Relaxed point defects in Ge2PtO6 (P42/mnm)

Each is one defect in a periodic cell, named by the atoms that it adds and removes. Nearby atoms may have rearranged, and its site needn't be the most stable one. Unless it was free, the lattice is the bulk crystal's, which may come from another functional.

One interstitial Cu atom (CuGe20O60Pt10, charge +3), loosely relaxed in r2SCAN:
91
Lattice="4.4575 -8.9151 0 8.9151 4.4575 0 4.4575 0 8.9177" pbc="T T T"
O 5.901 -7.502 0.036
O 3.018 -1.415 0.034
Ge 6.677 -6.406 1.448
Ge 2.237 -2.512 1.443
O 9.783 -5.355 1.536
O 5.293 -5.289 1.547
O 3.617 -3.633 1.545
O 8.034 -3.606 1.543
O 12.464 -3.564 1.549
Ge 6.697 -2.267 1.471
Ge 11.128 -2.193 1.471
O 5.362 -0.891 1.549
O 9.791 -0.854 1.543
O 8.04 0.895 1.537
Ge 6.686 2.231 1.454
Cu 2.228 -0.003 1.645
O 3.729 0.972 1.568
O 9.639 3.484 1.567
O 5.805 -7.549 2.836
O 3.114 -1.368 2.835
O 7.577 -5.779 2.904
O 11.968 -5.796 2.9
O 5.802 -3.118 2.903
O 10.27 -3.092 2.887
O 7.557 -1.371 2.888
O 12.023 -1.344 2.903
O 5.861 1.349 2.9
O 10.249 1.324 2.903
Ge 4.455 -4.461 3.016
Ge 8.954 -4.434 2.97
Ge 13.193 -4.431 3.022
Ge 4.64 -0.015 3.022
Ge 8.872 -0.027 2.97
O 8.119 -8.109 4.423
Pt 6.702 -6.707 4.438
O 9.75 -5.282 4.45
O 8.098 -3.643 4.444
O 9.725 -0.817 4.447
O 8.078 0.824 4.448
Pt 11.129 2.253 4.43
O 9.72 3.662 4.413
Pt 11.147 -6.684 4.465
O 5.285 -5.305 4.463
O 12.524 -3.59 4.492
Pt 6.704 -2.256 4.457
Pt 11.118 -2.203 4.461
O 5.308 -0.863 4.487
O 12.537 0.842 4.458
Ge 8.919 -4.455 5.921
Ge 13.388 -4.452 5.943
Ge 4.458 -0.003 5.942
Ge 8.904 0.002 5.923
Ge 13.362 -0.003 5.94
O 7.555 -5.819 5.986
O 12.032 -5.803 6.01
O 5.808 -3.122 6.008
O 10.254 -3.095 6.014
O 14.756 -3.13 5.994
O 7.565 -1.356 6.013
O 11.995 -1.331 6.01
O 5.826 1.332 6.011
O 10.253 1.377 5.974
O 12.015 3.127 5.986
O 9.788 -5.35 7.337
O 14.272 -5.324 7.345
O 8.025 -3.591 7.343
O 12.477 0.877 7.343
O 8.066 -8.003 7.356
Ge 11.152 -6.689 7.409
O 12.525 -3.558 7.351
Ge 6.677 -2.229 7.405
Ge 11.149 -2.239 7.424
Ge 15.588 -2.216 7.42
O 5.32 -0.881 7.367
O 9.78 -0.881 7.351
O 14.222 -0.899 7.351
O 8.058 0.885 7.361
Ge 11.149 2.233 7.394
O 7.506 -5.852 8.898
O 11.997 -5.826 8.873
Pt 8.914 -4.463 8.875
Pt 17.779 -4.452 8.901
Pt 13.4 -4.437 8.897
O 10.318 -3.065 8.899
O 14.788 -3.049 8.908
O 11.955 -1.412 8.912
Pt 8.968 0.001 8.897
Pt 13.341 -0.019 8.897
O 10.34 1.398 8.885
O 14.745 1.369 8.871
O 11.949 3.069 8.889

One interstitial Cu atom (CuGe20O60Pt10, charge -1), loosely relaxed in r2SCAN:
91
Lattice="4.4575 -8.9151 0 8.9151 4.4575 0 4.4575 0 8.9177" pbc="T T T"
O 5.831 -7.445 -0.001
Pt 13.337 -4.428 0.002
O 3.051 -1.59 0.001
Cu 3.148 0.32 0
Ge 6.669 -6.597 1.537
O 5.344 -5.243 1.541
Ge 2.182 -2.242 1.474
Ge 11.143 -2.209 1.475
O 9.851 -0.816 1.543
Ge 6.665 2.219 1.47
O 9.818 -5.295 1.566
O 7.979 -3.668 1.55
O 3.505 -3.61 1.58
O 12.426 -3.596 1.562
Ge 6.767 -2.255 1.567
O 7.955 0.787 1.555
O 9.83 3.662 1.555
O 3.49 1.004 1.735
O 5.52 -0.842 1.899
O 5.669 -7.427 2.921
O 5.819 -3.132 2.929
O 10.206 -3.049 2.886
O 3.129 -1.375 2.874
O 12.043 -1.357 2.893
O 5.741 1.44 2.911
O 10.189 1.425 2.897
O 7.614 3.068 2.873
O 7.513 -5.711 2.957
Ge 4.444 -4.435 2.981
Ge 8.908 -4.44 2.989
Ge 13.361 -4.429 2.965
O 7.737 -1.482 2.953
Ge 8.921 0.006 2.967
Ge 4.389 0.061 3
Pt 11.126 -6.651 4.434
O 9.747 -5.236 4.447
O 12.501 -3.655 4.438
Pt 11.138 -2.215 4.436
O 9.783 -0.746 4.433
O 8.017 0.804 4.404
Pt 11.137 2.259 4.45
O 9.778 3.7 4.44
O 8.002 -8.112 4.499
Pt 6.654 -6.656 4.477
O 5.311 -5.209 4.463
O 8.064 -3.622 4.484
Pt 6.673 -2.203 4.485
O 5.293 -0.755 4.494
O 12.489 0.804 4.459
Ge 13.376 -4.451 5.922
Ge 8.903 -4.441 5.938
Ge 13.362 0.016 5.935
Ge 8.856 0.069 5.911
O 10.13 -7.421 5.992
O 7.592 -5.828 6.022
O 11.995 -5.721 5.966
O 10.289 -3.142 5.985
O 14.675 -3.069 6.028
O 5.71 -3.026 6.021
O 12.195 -1.479 5.961
O 7.562 -1.352 6.041
Ge 4.448 0.027 5.953
O 10.193 1.458 5.99
O 12.062 3.068 6.026
O 9.973 -0.85 7.011
O 7.954 0.998 7.184
O 7.967 -3.602 7.333
Ge 11.229 -2.261 7.35
O 14.31 -0.814 7.35
O 12.405 0.79 7.347
O 7.975 -8.057 7.359
Ge 11.132 -6.6 7.374
O 14.283 -5.292 7.353
O 9.81 -5.24 7.373
O 12.448 -3.664 7.361
Ge 6.635 -2.239 7.447
Ge 15.6 -2.215 7.437
O 5.369 -0.795 7.372
Ge 11.12 2.224 7.432
O 7.557 -5.883 8.914
O 11.967 -5.851 8.916
Pt 13.38 -4.463 8.916
Pt 8.879 -4.393 8.916
O 14.759 -3.011 8.915
O 10.165 -2.826 8.915
O 12.178 -1.63 8.915
Pt 9.834 -0.554 8.914
Pt 13.354 -0.03 8.909
O 10.281 1.423 8.91
O 14.627 1.443 8.915
O 11.985 3.024 8.914

One interstitial Cu atom (CuGe20O60Pt10, charge +2, atomic moments summing to 1 μB), loosely relaxed in r2SCAN:
91
Lattice="4.4575 -8.9151 0 8.9151 4.4575 0 4.4575 0 8.9177" pbc="T T T"
O 5.892 -7.508 0.032
O 3.027 -1.41 0.028
Ge 2.236 -2.49 1.449
Ge 6.679 -6.426 1.454
O 5.295 -5.293 1.546
O 9.791 -5.347 1.542
O 3.616 -3.626 1.544
O 8.036 -3.601 1.544
O 12.463 -3.562 1.548
Ge 6.698 -2.263 1.469
Ge 11.129 -2.196 1.468
O 5.364 -0.894 1.548
O 9.787 -0.859 1.544
O 8.033 0.887 1.544
Ge 6.685 2.231 1.461
Cu 2.227 0 1.643
O 3.747 0.991 1.566
O 9.621 3.467 1.564
O 5.798 -7.545 2.84
O 3.118 -1.368 2.838
O 7.572 -5.771 2.906
O 11.968 -5.797 2.905
O 5.806 -3.122 2.897
O 10.27 -3.091 2.887
O 7.557 -1.37 2.889
O 12.019 -1.337 2.897
O 5.861 1.346 2.906
O 10.255 1.318 2.905
Ge 4.455 -4.46 3.011
Ge 8.954 -4.436 2.969
Ge 13.209 -4.439 3.013
Ge 4.622 -0.011 3.012
Ge 8.873 -0.023 2.97
O 8.116 -8.107 4.423
Pt 6.7 -6.699 4.44
O 8.104 -3.637 4.444
O 9.722 -0.822 4.446
Pt 11.13 2.246 4.434
O 9.721 3.658 4.418
O 5.281 -5.301 4.461
O 9.747 -5.284 4.45
O 12.527 -3.598 4.484
Pt 6.699 -2.255 4.456
Pt 11.125 -2.205 4.459
O 5.302 -0.857 4.483
O 8.082 0.824 4.452
O 12.543 0.843 4.457
Pt 6.69 2.229 4.467
Ge 8.919 -4.457 5.922
Ge 13.385 -4.454 5.941
Ge 4.453 0.001 5.941
Ge 8.911 0 5.927
Ge 13.364 -0.002 5.939
O 7.559 -5.811 5.992
O 12.028 -5.803 6.016
O 5.809 -3.12 6.01
O 10.26 -3.103 6.009
O 14.751 -3.127 5.993
O 7.56 -1.351 6.011
O 12 -1.331 6.009
O 5.828 1.327 6.015
O 10.254 1.368 5.986
O 12.012 3.126 5.989
O 8.06 -7.999 7.346
O 9.789 -5.35 7.339
O 14.267 -5.327 7.345
O 8.032 -3.583 7.341
O 12.523 -3.558 7.346
O 9.783 -0.894 7.343
O 14.226 -0.895 7.346
O 12.484 0.882 7.343
Ge 11.152 -6.694 7.414
Ge 6.679 -2.225 7.408
Ge 11.151 -2.239 7.42
Ge 15.589 -2.215 7.416
O 5.314 -0.884 7.365
O 8.058 0.881 7.363
Ge 11.144 2.23 7.397
O 7.503 -5.848 8.897
O 11.983 -5.822 8.876
Pt 8.915 -4.462 8.878
Pt 17.775 -4.451 8.898
Pt 13.399 -4.44 8.898
O 10.322 -3.067 8.898
O 14.788 -3.045 8.905
O 11.956 -1.414 8.91
Pt 8.97 -0.003 8.896
Pt 13.343 -0.015 8.899
O 10.342 1.396 8.889
O 14.759 1.367 8.873
O 11.944 3.067 8.891

One interstitial Cu atom (CuGe40O120Pt20, charge +1), loosely relaxed in r2SCAN:
181
Lattice="4.4575 8.9151 -8.9177 4.4575 8.9151 8.9177 8.9151 -4.4575 -8.9177" pbc="T T T"
O 12.454 5.334 -16.277
O 11.952 3.086 -14.92
Ge 13.199 4.435 -14.826
Pt 11.116 2.208 -13.362
Pt 11.13 6.704 -13.369
O 14.194 8.109 -13.373
O 12.502 5.278 -13.347
Ge 8.918 4.464 -11.894
Ge 13.368 8.919 -11.887
O 10.265 1.331 -11.801
O 12.026 3.092 -11.821
O 10.263 5.813 -11.819
O 12.02 7.569 -11.814
O 9.779 -0.882 -10.47
O 9.811 3.578 -10.49
O 8.05 5.338 -10.471
O 12.496 5.327 -10.478
O 9.787 8.018 -10.482
O 14.246 8.033 -10.478
O 12.492 9.794 -10.475
Ge 11.15 2.224 -10.398
Ge 6.695 6.69 -10.407
Ge 11.147 6.679 -10.401
Ge 15.594 11.139 -10.406
Pt 8.893 0.025 -8.929
O 10.316 1.408 -8.92
O 7.514 3.049 -8.92
O 11.978 3.044 -8.917
Pt 8.937 4.431 -8.93
O 5.868 5.821 -8.941
O 10.326 5.849 -8.917
O 7.513 7.498 -8.902
O 11.972 7.497 -8.917
Pt 8.946 8.919 -8.919
Pt 13.365 8.906 -8.918
O 10.339 10.325 -8.92
O 14.763 10.311 -8.925
O 16.398 11.967 -8.921
Ge 6.722 6.515 -7.464
O 9.766 -0.818 -7.368
O 8.022 0.897 -7.361
Ge 6.677 2.236 -7.434
Ge 11.153 2.221 -7.434
O 5.329 3.585 -7.359
O 9.808 3.559 -7.361
O 8.066 5.272 -7.368
O 12.5 5.321 -7.356
Ge 11.162 6.659 -7.434
O 5.158 7.904 -7.368
O 9.832 8.042 -7.36
O 14.241 8.028 -7.359
O 12.491 9.79 -7.361
O 8.181 9.906 -7.36
Ge 15.566 11.12 -7.442
Ge 11.175 11.168 -7.442
O 14.25 12.498 -7.361
Cu 6.671 8.885 -6.756
O 7.559 -1.335 -6.015
O 10.267 1.349 -6.013
O 5.798 1.362 -6.015
O 7.563 3.109 -6.013
O 12.031 3.097 -6.015
O 5.818 5.78 -6.016
O 10.271 5.793 -6.015
O 7.703 7.423 -5.995
O 12.021 7.555 -6.013
O 10.326 10.289 -6.005
O 14.702 10.252 -6.012
O 5.695 10.395 -6.009
O 12.041 12.035 -6.012
O 7.559 12.054 -6.016
O 14.721 14.733 -6.014
Ge 8.889 0.032 -5.93
Ge 4.432 4.443 -5.94
Ge 8.942 4.425 -5.929
Ge 9.083 8.935 -5.906
Ge 13.365 8.905 -5.939
Ge 13.378 13.383 -5.939
O 5.281 -0.807 -4.458
O 3.628 0.83 -4.452
Pt 6.678 2.236 -4.456
Pt 11.152 2.222 -4.456
O 5.272 3.634 -4.459
O 3.62 5.278 -4.458
O 8.093 5.262 -4.453
O 12.547 5.265 -4.458
Pt 6.693 6.664 -4.453
Pt 11.156 6.669 -4.451
O 5.275 8.099 -4.482
O 14.19 8.082 -4.456
O 8.094 9.729 -4.481
O 12.55 9.742 -4.453
Pt 6.682 11.167 -4.456
O 14.193 12.546 -4.453
O 9.751 12.554 -4.457
O 12.554 14.206 -4.457
O 8.08 0.836 -4.449
O 9.75 3.622 -4.448
O 9.791 8.1 -4.426
Pt 11.168 11.164 -4.445
Ge 4.458 0.007 -2.971
Ge 4.451 4.456 -2.974
Ge 8.919 4.453 -2.968
Ge 4.462 8.905 -2.969
Ge 8.91 8.927 -2.968
Ge 13.368 8.909 -2.976
Ge 8.92 13.374 -2.974
O 3.104 -1.34 -2.898
O 10.263 1.349 -2.9
O 5.803 1.356 -2.897
O 3.099 3.106 -2.896
O 7.567 3.108 -2.9
O 12.024 3.103 -2.896
O 5.785 5.819 -2.894
O 10.265 5.805 -2.895
O 7.571 7.559 -2.907
O 12.023 7.562 -2.901
O 5.803 10.27 -2.909
O 10.259 10.282 -2.902
O 7.584 12.014 -2.894
O 12.022 12.04 -2.885
O 10.273 14.725 -2.897
O 5.341 3.582 -1.561
O 9.793 3.578 -1.557
O 3.583 5.336 -1.554
O 8.039 5.34 -1.56
O 12.502 5.361 -1.566
O 5.345 8.038 -1.559
O 9.791 8.047 -1.559
O 8.026 9.793 -1.559
O 12.475 9.794 -1.571
O 9.789 12.495 -1.554
O 8.031 14.25 -1.56
O 3.585 0.883 -1.545
Ge 2.218 2.224 -1.487
Ge 6.691 2.234 -1.488
Ge 6.69 6.685 -1.485
Ge 11.139 6.695 -1.483
Ge 6.68 11.146 -1.486
Ge 11.137 11.149 -1.48
O 1.403 1.413 0.02
O 3.049 3.093 -0.022
O 7.523 3.061 -0.007
Pt 4.473 4.467 -0.004
Pt 8.92 4.466 0
Pt 13.336 4.454 -0.002
O 5.875 5.863 0.002
O 10.314 5.876 0.001
O 7.514 7.514 -0.004
O 11.96 7.524 0.002
Pt 4.462 8.908 -0.001
Pt 8.909 8.923 0
O 5.857 10.317 -0.005
O 10.308 10.33 0.001
O 7.495 11.969 0.001
Pt 8.898 13.364 -0.004
Ge 2.199 2.395 1.455
Ge 6.698 6.694 1.482
Ge 11.123 6.715 1.483
Ge 6.673 11.138 1.482
O 5.35 3.582 1.56
O 3.586 5.332 1.558
O 8.045 5.345 1.559
O 5.342 8.032 1.558
O 9.786 8.053 1.562
O 8.029 9.8 1.559
O 8.021 14.25 1.56
O 5.821 5.813 2.9
O 7.568 7.571 2.903
O 5.803 10.26 2.903
O 7.551 12.019 2.9
Ge 4.483 4.474 2.978
Ge 4.465 8.902 2.98
Ge 8.906 8.929 2.98
O 3.643 5.283 4.46
Pt 6.692 6.691 4.462
O 5.286 8.086 4.466
Pt 6.68 11.141 4.462
Ge 4.456 8.91 5.946
O 5.811 10.255 6.02
O 5.326 8.031 7.372

One interstitial Cu atom (CuGe40O120Pt20, atomic moments summing to 1 μB), loosely relaxed in r2SCAN:
181
Lattice="4.4575 8.9151 -8.9177 4.4575 8.9151 8.9177 8.9151 -4.4575 -8.9177" pbc="T T T"
O 12.453 5.341 -16.272
O 11.949 3.083 -14.921
Ge 13.198 4.432 -14.832
Pt 11.116 2.208 -13.363
Pt 11.131 6.704 -13.37
O 14.194 8.108 -13.372
O 12.503 5.278 -13.35
Ge 8.917 4.463 -11.894
Ge 13.367 8.917 -11.884
O 10.263 1.334 -11.802
O 12.024 3.094 -11.823
O 10.265 5.807 -11.822
O 12.023 7.563 -11.813
O 9.781 -0.874 -10.472
O 9.811 3.576 -10.491
O 8.048 5.331 -10.473
O 12.493 5.324 -10.479
O 9.787 8.014 -10.488
O 14.245 8.026 -10.482
O 12.492 9.792 -10.478
Ge 11.151 2.225 -10.397
Ge 6.688 6.688 -10.405
Ge 11.139 6.677 -10.399
Ge 15.591 11.136 -10.4
Pt 8.897 0.031 -8.928
O 10.321 1.413 -8.919
O 7.509 3.045 -8.919
O 11.976 3.046 -8.917
Pt 8.933 4.427 -8.929
O 5.858 5.809 -8.943
O 10.318 5.839 -8.917
O 7.495 7.476 -8.901
O 11.957 7.481 -8.917
Pt 8.945 8.918 -8.92
Pt 13.36 8.899 -8.918
O 10.354 10.344 -8.918
O 14.756 10.304 -8.925
O 16.384 11.949 -8.919
Ge 6.714 6.509 -7.469
O 9.769 -0.811 -7.365
O 8.022 0.901 -7.358
Ge 6.676 2.237 -7.433
Ge 11.154 2.222 -7.434
O 5.328 3.579 -7.356
O 9.809 3.557 -7.359
O 8.064 5.266 -7.365
O 12.497 5.319 -7.355
Ge 11.155 6.657 -7.436
O 5.154 7.899 -7.364
O 9.833 8.038 -7.355
O 14.24 8.022 -7.355
O 12.492 9.788 -7.358
O 8.182 9.911 -7.355
Ge 15.562 11.116 -7.448
Ge 11.18 11.173 -7.447
O 14.25 12.5 -7.359
Cu 6.67 8.883 -6.767
O 7.557 -1.328 -6.012
O 5.798 1.361 -6.012
O 10.266 1.351 -6.011
O 7.564 3.107 -6.01
O 12.03 3.099 -6.012
O 5.819 5.773 -6.012
O 10.272 5.788 -6.011
O 7.702 7.422 -5.994
O 12.025 7.549 -6.013
O 14.701 10.25 -6.01
O 10.327 10.293 -6.005
O 5.7 10.396 -6.01
O 12.042 12.038 -6.01
O 7.557 12.062 -6.012
O 14.718 14.74 -6.014
Ge 8.89 0.034 -5.929
Ge 4.43 4.441 -5.94
Ge 8.941 4.424 -5.928
Ge 9.083 8.938 -5.912
Ge 13.363 8.904 -5.941
Ge 13.379 13.385 -5.941
O 5.282 -0.807 -4.457
O 3.628 0.83 -4.451
Pt 6.677 2.237 -4.453
Pt 11.152 2.222 -4.453
O 5.272 3.635 -4.457
O 3.62 5.279 -4.458
O 8.093 5.263 -4.452
O 12.546 5.266 -4.457
Pt 6.693 6.665 -4.454
Pt 11.155 6.671 -4.451
O 5.275 8.098 -4.482
O 14.19 8.084 -4.456
O 8.095 9.731 -4.481
O 12.55 9.743 -4.454
Pt 6.683 11.167 -4.457
O 14.192 12.546 -4.454
O 9.751 12.554 -4.458
O 12.553 14.206 -4.457
O 8.08 0.837 -4.447
O 9.75 3.622 -4.446
O 9.79 8.103 -4.428
Pt 11.168 11.165 -4.446
Ge 4.457 0.007 -2.967
Ge 4.451 4.46 -2.972
Ge 8.92 4.456 -2.965
Ge 4.462 8.904 -2.97
Ge 8.911 8.928 -2.968
Ge 13.368 8.911 -2.976
Ge 8.919 13.372 -2.972
O 3.106 -1.345 -2.899
O 10.262 1.347 -2.901
O 5.803 1.358 -2.895
O 3.097 3.112 -2.899
O 7.567 3.111 -2.9
O 12.024 3.102 -2.895
O 5.784 5.824 -2.892
O 10.262 5.812 -2.895
O 7.57 7.564 -2.909
O 12.02 7.569 -2.904
O 5.804 10.266 -2.912
O 10.261 10.282 -2.904
O 7.585 12.011 -2.892
O 12.024 12.038 -2.885
O 10.274 14.719 -2.901
O 3.584 0.886 -1.552
O 5.343 3.589 -1.563
O 9.793 3.581 -1.56
O 3.582 5.342 -1.557
O 8.04 5.347 -1.564
O 12.502 5.367 -1.572
O 5.345 8.04 -1.56
O 9.794 8.052 -1.559
O 8.026 9.792 -1.559
O 12.475 9.797 -1.572
O 9.789 12.49 -1.556
O 8.029 14.244 -1.563
Ge 2.224 2.227 -1.485
Ge 6.695 2.238 -1.482
Ge 6.695 6.688 -1.483
Ge 11.147 6.698 -1.481
Ge 6.675 11.143 -1.484
Ge 11.136 11.149 -1.479
O 1.421 1.435 0.022
O 3.059 3.105 -0.024
O 7.53 3.069 -0.007
Pt 4.478 4.477 -0.003
Pt 8.925 4.476 0
Pt 13.336 4.457 -0.003
O 5.888 5.878 0.003
O 10.328 5.894 0.001
O 7.519 7.525 -0.004
O 11.968 7.536 0.001
Pt 4.459 8.906 0
Pt 8.912 8.926 0.001
O 5.851 10.307 -0.004
O 10.31 10.329 0.002
O 7.481 11.955 0.002
Pt 8.892 13.355 -0.003
Ge 2.207 2.4 1.451
Ge 6.702 6.698 1.482
Ge 11.13 6.719 1.481
Ge 6.668 11.135 1.482
O 5.353 3.59 1.563
O 3.587 5.34 1.562
O 8.045 5.352 1.562
O 5.342 8.034 1.56
O 9.788 8.057 1.563
O 8.028 9.799 1.56
O 8.018 14.242 1.563
O 5.819 5.819 2.9
O 7.567 7.577 2.906
O 5.803 10.256 2.906
O 7.553 12.014 2.9
Ge 4.485 4.476 2.978
Ge 4.464 8.903 2.981
Ge 8.907 8.93 2.982
O 3.643 5.283 4.461
Pt 6.692 6.691 4.462
O 5.285 8.087 4.467
Pt 6.68 11.142 4.463
Ge 4.455 8.911 5.951
O 5.808 10.262 6.019
O 5.326 8.03 7.366
